Relaxed point defects in YInB2O6 (R-3)

Each is one defect in a periodic cell, named by the atoms that it adds and removes. Nearby atoms may have rearranged, and its site needn't be the most stable one. Unless it was free, the lattice is the bulk crystal's, which may come from another functional.

Be in place of one B atom (B15BeIn8O48Y8, charge -1), loosely relaxed in r2SCAN:
80
Lattice="-4.9038 -8.4936 0 -9.8076 0 0 -4.9038 -2.8312 -10.734" pbc="T T T"
Y -14.703 -11.32 -10.729
Y -17.165 -7.093 -10.727
Y -12.272 -7.076 -10.731
Y -4.908 -2.834 -10.725
O -8.73 -9.87 -9.358
O -11.542 -8.736 -9.374
O -6.288 -5.628 -9.374
O -13.992 -4.499 -9.357
O -11.601 -2.633 -9.375
O -6.712 -2.629 -9.359
B -17.161 -9.916 -9.326
O -13.644 -9.863 -9.345
B -12.264 -9.908 -9.325
O -16.434 -8.743 -9.344
O -14.067 -6.886 -9.345
O -9.162 -6.883 -9.347
B -14.719 -5.668 -9.325
B -9.812 -5.666 -9.315
O -11.19 -5.619 -9.347
O -9.084 -4.495 -9.346
In -14.715 -8.496 -8.028
In -9.827 -8.494 -8.032
In -7.355 -4.268 -8.034
In -12.251 -4.237 -8.034
O -15.367 -10.118 -6.755
O -8.063 -8.278 -6.778
O -12.983 -8.249 -6.757
O -15.792 -7.122 -6.755
B -12.275 -7.068 -6.789
O -10.899 -7.069 -6.766
B -7.361 -7.098 -6.789
O -12.946 -5.87 -6.778
O -8.05 -5.906 -6.767
O -10.481 -4.022 -6.766
B -9.795 -2.829 -6.788
O -8.422 -2.848 -6.777
Be -4.906 -2.835 -6.809
O -10.493 -9.97 -6.728
O -5.742 -4.104 -6.73
O -13.197 -2.925 -6.728
Y -9.811 -5.666 -5.369
Y -4.921 -5.61 -5.401
Y -2.496 -1.46 -5.402
Y -7.303 -1.435 -5.402
B -14.714 -8.498 -3.96
O -11.186 -8.454 -3.962
O -6.285 -8.479 -3.979
O -14.012 -7.312 -3.979
O -9.085 -7.325 -3.979
O -11.61 -5.464 -3.98
O -6.707 -5.464 -3.964
O -8.736 -4.208 -3.981
O -11.538 -3.079 -3.962
O -9.135 -1.207 -3.98
B -9.811 -8.497 -3.934
B -7.358 -4.251 -3.935
B -12.262 -4.248 -3.934
O -3.831 -4.212 -3.936
O -6.638 -3.078 -3.936
O -4.251 -1.215 -3.936
In -12.285 -7.087 -2.701
In -7.342 -7.097 -2.703
In -9.802 -2.814 -2.704
In -4.906 -2.834 -2.662
O -12.92 -8.696 -1.386
O -8.009 -8.7 -1.387
O -10.542 -6.835 -1.395
O -5.629 -6.844 -1.387
O -13.34 -5.709 -1.387
B -9.811 -5.666 -1.428
O -8.433 -5.715 -1.395
B -4.911 -5.669 -1.412
O -5.562 -4.455 -1.373
O -10.456 -4.447 -1.395
O -8.083 -2.589 -1.387
O -3.174 -2.593 -1.373
O -10.881 -1.458 -1.387
O -5.983 -1.454 -1.372
B -7.361 -1.414 -1.412
B -2.45 -1.421 -1.413

Be in place of one B atom (B15BeIn8O48Y8, charge +1), loosely relaxed in r2SCAN:
80
Lattice="-4.9038 -8.4936 0 -9.8076 0 0 -4.9038 -2.8312 -10.734" pbc="T T T"
Y -14.704 -11.166 -10.732
O -11.175 -5.733 -9.465
O -8.663 -9.767 -9.419
O -16.267 -8.842 -9.401
O -9.045 -6.8 -9.424
B -9.803 -5.654 -9.438
O -6.329 -5.645 -9.398
O -9.187 -4.422 -9.375
B -17.11 -9.938 -9.321
O -13.46 -9.935 -9.25
O -11.414 -8.73 -9.302
O -14.047 -6.821 -9.312
B -14.774 -5.645 -9.26
O -11.648 -2.709 -9.323
O -14.105 -4.414 -9.15
B -12.097 -9.903 -9.125
O -6.434 -2.588 -8.896
In -12.204 -4.433 -8.179
In -9.675 -8.325 -8.082
In -14.654 -8.483 -7.986
In -7.547 -4.425 -8.038
Be -5.393 -2.948 -7.538
O -15.434 -10.077 -6.757
O -12.868 -8.327 -6.753
O -7.965 -8.336 -6.795
O -15.755 -7.078 -6.758
B -12.223 -7.103 -6.772
O -10.846 -7.05 -6.774
B -7.319 -7.131 -6.76
O -12.944 -5.91 -6.776
B -9.945 -2.82 -6.76
O -4.026 -2.406 -6.839
O -10.148 -9.994 -6.712
O -8.107 -5.996 -6.721
O -5.967 -4.09 -6.744
O -10.762 -3.952 -6.707
O -8.585 -2.976 -6.694
Y -4.966 -5.51 -5.41
Y -9.82 -5.598 -5.318
Y -7.323 -1.578 -5.345
Y -2.527 -1.485 -5.327
O -3.788 -4.088 -4.053
B -14.719 -8.492 -4.013
O -11.219 -8.486 -4.035
O -6.295 -8.533 -3.999
O -14.062 -7.288 -4.041
O -9.13 -7.307 -3.974
O -11.628 -5.457 -3.974
B -12.227 -4.219 -3.951
O -11.45 -3.077 -3.964
O -9.099 -1.19 -4.015
B -9.843 -8.487 -3.944
O -6.7 -5.504 -3.932
B -7.328 -4.283 -3.876
O -8.702 -4.203 -3.909
O -6.592 -3.114 -3.891
O -4.248 -1.185 -3.892
In -12.327 -7.111 -2.775
In -7.352 -7.165 -2.712
In -9.754 -2.773 -2.663
In -4.864 -2.814 -2.612
O -10.628 -6.805 -1.452
O -13.366 -5.701 -1.477
B -9.824 -5.688 -1.478
O -12.905 -8.691 -1.379
O -5.657 -6.84 -1.365
O -8.458 -5.848 -1.385
B -4.932 -5.662 -1.442
O -5.585 -4.451 -1.388
O -10.374 -4.431 -1.407
O -3.098 -2.629 -1.367
B -7.306 -1.399 -1.37
B -2.401 -1.444 -1.351
O -7.957 -8.721 -1.275
O -8.028 -2.576 -1.319
O -10.825 -1.445 -1.342
O -5.932 -1.397 -1.345
Y -12.187 -4.366 -0.058
Y -14.658 -8.448 -0.029
Y -7.419 -4.368 -0.041

Be in place of one B atom (B15BeIn8O48Y8, charge +3), loosely relaxed in r2SCAN:
80
Lattice="-4.9038 -8.4936 0 -9.8076 0 0 -4.9038 -2.8312 -10.734" pbc="T T T"
O -8.685 -9.851 -9.367
O -16.322 -8.827 -9.383
O -9.051 -6.808 -9.427
O -11.186 -5.742 -9.447
B -9.814 -5.665 -9.437
O -6.35 -5.593 -9.357
O -9.196 -4.434 -9.385
B -17.12 -9.957 -9.31
O -13.487 -9.915 -9.274
O -11.435 -8.747 -9.301
O -14.044 -6.715 -9.263
O -11.624 -2.713 -9.321
B -12.121 -9.925 -9.154
B -14.81 -5.578 -9.164
O -6.477 -2.623 -8.977
O -14.193 -4.295 -8.928
In -12.153 -4.416 -8.151
In -9.691 -8.353 -8.143
In -14.672 -8.495 -8.019
In -7.6 -4.379 -8.028
Be -5.239 -3.18 -7.803
O -15.446 -10.095 -6.756
O -10.08 -10.144 -6.817
O -12.916 -8.308 -6.761
O -8.012 -8.321 -6.799
O -15.78 -7.096 -6.758
B -12.226 -7.112 -6.778
O -10.845 -7.131 -6.779
B -7.341 -7.12 -6.774
O -5.912 -4.116 -6.786
B -9.906 -2.814 -6.758
O -4.009 -2.467 -6.781
O -8.113 -5.982 -6.731
O -12.893 -5.892 -6.744
O -10.661 -3.981 -6.718
O -8.534 -2.897 -6.711
Y -4.936 -5.55 -5.378
Y -9.857 -5.649 -5.313
Y -7.301 -1.53 -5.35
Y -2.475 -1.424 -5.288
B -14.688 -8.494 -3.988
O -6.264 -8.506 -3.964
O -11.212 -8.438 -4.034
O -14.026 -7.293 -4.027
O -9.09 -7.336 -3.971
O -3.803 -4.104 -4.039
O -11.479 -3.059 -3.951
O -9.087 -1.195 -4.013
B -9.839 -8.493 -3.947
O -6.694 -5.496 -3.949
O -11.623 -5.435 -3.943
B -7.346 -4.288 -3.899
B -12.244 -4.21 -3.936
O -8.719 -4.231 -3.932
O -6.623 -3.11 -3.911
O -4.292 -1.214 -3.946
In -12.315 -7.075 -2.729
In -7.339 -7.127 -2.686
In -9.744 -2.796 -2.673
In -4.893 -2.829 -2.621
B -9.81 -5.679 -1.467
O -12.908 -8.673 -1.387
O -10.606 -6.8 -1.447
O -5.638 -6.828 -1.375
O -8.446 -5.832 -1.379
O -13.364 -5.669 -1.438
B -4.929 -5.637 -1.425
O -10.361 -4.426 -1.393
O -5.606 -4.442 -1.378
O -3.121 -2.62 -1.388
O -10.835 -1.468 -1.358
B -7.318 -1.384 -1.378
O -5.946 -1.393 -1.371
B -2.41 -1.444 -1.375
O -7.954 -8.718 -1.305
O -8.055 -2.549 -1.292
Y -14.684 -8.435 -0.076
Y -9.797 -8.356 -0.015
Y -12.164 -4.323 -0.048
Y -7.447 -4.347 -0.031

Be in place of one B atom (B15BeIn8O48Y8, atomic moments summing to 0.9 μB), loosely relaxed in r2SCAN:
80
Lattice="-4.9038 -8.4936 0 -9.8076 0 0 -4.9038 -2.8312 -10.734" pbc="T T T"
Y -14.706 -2.836 -10.716
O -11.545 -8.735 -9.366
O -9.15 -6.878 -9.354
O -11.18 -5.624 -9.361
O -6.28 -5.631 -9.366
O -9.083 -4.493 -9.353
O -11.598 -2.63 -9.366
B -17.161 -9.913 -9.313
O -13.637 -9.877 -9.343
B -12.26 -9.913 -9.315
O -8.732 -9.876 -9.333
O -16.438 -8.738 -9.337
O -14.053 -6.879 -9.346
B -14.71 -5.666 -9.314
B -9.804 -5.667 -9.328
O -13.993 -4.489 -9.324
O -6.694 -2.63 -9.329
In -9.831 -8.477 -8.057
In -7.363 -4.277 -8.062
In -12.226 -4.246 -8.061
In -14.707 -8.499 -8.049
O -8.075 -8.281 -6.773
B -12.273 -7.056 -6.791
O -10.896 -7.069 -6.776
B -7.362 -7.102 -6.791
O -8.039 -5.904 -6.774
O -12.936 -5.848 -6.77
O -10.474 -4.022 -6.774
O -8.401 -2.859 -6.775
B -9.779 -2.835 -6.79
Be -4.904 -2.826 -6.814
O -15.343 -10.122 -6.746
O -10.493 -9.977 -6.724
O -12.993 -8.231 -6.746
O -15.795 -7.139 -6.748
O -5.718 -4.106 -6.734
O -13.202 -2.915 -6.728
Y -12.24 -9.899 -5.369
Y -9.806 -5.671 -5.362
Y -4.909 -5.666 -5.362
Y -12.257 -1.43 -5.359
O -11.176 -8.451 -3.966
O -6.274 -8.462 -3.966
O -13.99 -7.325 -3.964
O -9.071 -7.328 -3.984
O -11.611 -5.469 -3.983
O -6.702 -5.464 -3.969
O -8.731 -4.206 -3.985
O -3.83 -4.213 -3.963
O -11.533 -3.083 -3.969
O -6.631 -3.074 -3.968
O -9.145 -1.216 -3.966
O -4.241 -1.217 -3.958
B -14.706 -8.501 -3.938
B -9.799 -8.499 -3.942
B -12.261 -4.253 -3.945
B -7.353 -4.249 -3.948
In -12.258 -7.083 -2.681
In -7.351 -7.083 -2.685
In -9.801 -2.835 -2.686
In -4.905 -2.836 -2.679
O -12.914 -8.698 -1.385
O -8.001 -8.698 -1.384
O -10.531 -6.837 -1.392
O -5.626 -6.844 -1.385
O -13.334 -5.711 -1.388
B -9.806 -5.666 -1.425
O -8.429 -5.71 -1.394
B -4.904 -5.67 -1.415
O -10.457 -4.452 -1.395
O -5.558 -4.457 -1.383
O -8.079 -2.59 -1.385
O -3.172 -2.592 -1.382
O -10.876 -1.46 -1.386
O -5.978 -1.459 -1.385
B -7.355 -1.417 -1.415
B -2.446 -1.421 -1.414
Y -9.806 -8.485 -0.004
Y -12.246 -4.264 -0.004
Y -7.368 -4.255 -0.005

Be in place of one B atom (B15BeIn8O48Y8, charge +2, atomic moments summing to 0.9 μB), loosely relaxed in r2SCAN:
80
Lattice="-4.9038 -8.4936 0 -9.8076 0 0 -4.9038 -2.8312 -10.734" pbc="T T T"
O -9.023 -6.799 -9.459
O -11.165 -5.768 -9.496
B -9.792 -5.664 -9.477
O -16.28 -8.857 -9.406
O -9.202 -4.422 -9.395
B -17.107 -9.965 -9.302
O -8.671 -9.84 -9.341
O -11.41 -8.756 -9.333
O -14.043 -6.739 -9.289
O -6.348 -5.6 -9.348
O -11.628 -2.73 -9.312
O -13.46 -9.941 -9.233
B -14.807 -5.608 -9.18
B -12.092 -9.925 -9.127
O -14.173 -4.32 -8.956
O -6.437 -2.621 -8.923
In -12.12 -4.479 -8.181
In -9.691 -8.302 -8.132
In -14.661 -8.505 -7.986
In -7.623 -4.392 -8.002
Be -5.245 -3.325 -7.93
O -4.343 -2.391 -6.885
O -12.893 -8.31 -6.758
O -7.975 -8.342 -6.845
O -15.747 -7.1 -6.768
B -12.23 -7.1 -6.784
O -10.849 -7.064 -6.798
B -7.308 -7.143 -6.784
O -12.925 -5.893 -6.773
O -5.898 -4.114 -6.785
O -15.473 -10.101 -6.742
O -8.086 -5.998 -6.714
O -10.699 -3.986 -6.71
O -8.568 -2.928 -6.697
B -9.94 -2.821 -6.745
O -10.119 -9.863 -6.555
Y -4.951 -5.566 -5.382
Y -9.829 -5.634 -5.303
Y -7.331 -1.543 -5.344
Y -2.552 -1.439 -5.29
O -3.793 -4.053 -4.099
B -14.718 -8.5 -4.009
O -11.217 -8.465 -4.029
O -6.297 -8.536 -4.01
O -14.059 -7.297 -4.025
O -9.113 -7.319 -3.976
O -11.639 -5.436 -3.969
B -12.233 -4.195 -3.972
O -11.454 -3.055 -3.984
O -9.102 -1.193 -4.008
B -9.845 -8.488 -3.923
O -6.694 -5.501 -3.943
B -7.33 -4.283 -3.893
O -8.706 -4.219 -3.918
O -6.599 -3.111 -3.916
O -4.251 -1.185 -3.847
In -12.326 -7.088 -2.767
In -7.351 -7.159 -2.721
In -9.744 -2.786 -2.677
In -4.884 -2.82 -2.608
O -10.631 -6.799 -1.461
B -9.815 -5.696 -1.482
O -12.9 -8.674 -1.378
O -5.649 -6.826 -1.399
O -8.453 -5.879 -1.377
O -13.365 -5.682 -1.449
B -4.931 -5.639 -1.444
O -10.336 -4.427 -1.402
O -5.603 -4.442 -1.391
O -3.099 -2.627 -1.377
B -7.305 -1.387 -1.367
B -2.395 -1.448 -1.353
O -7.929 -8.715 -1.268
O -8.04 -2.555 -1.302
O -10.815 -1.465 -1.341
O -5.933 -1.387 -1.345
Y -14.68 -8.4 -0.105
Y -7.453 -4.364 -0.059
Y -12.145 -4.341 -0.07
Y -9.786 -8.326 -0.024
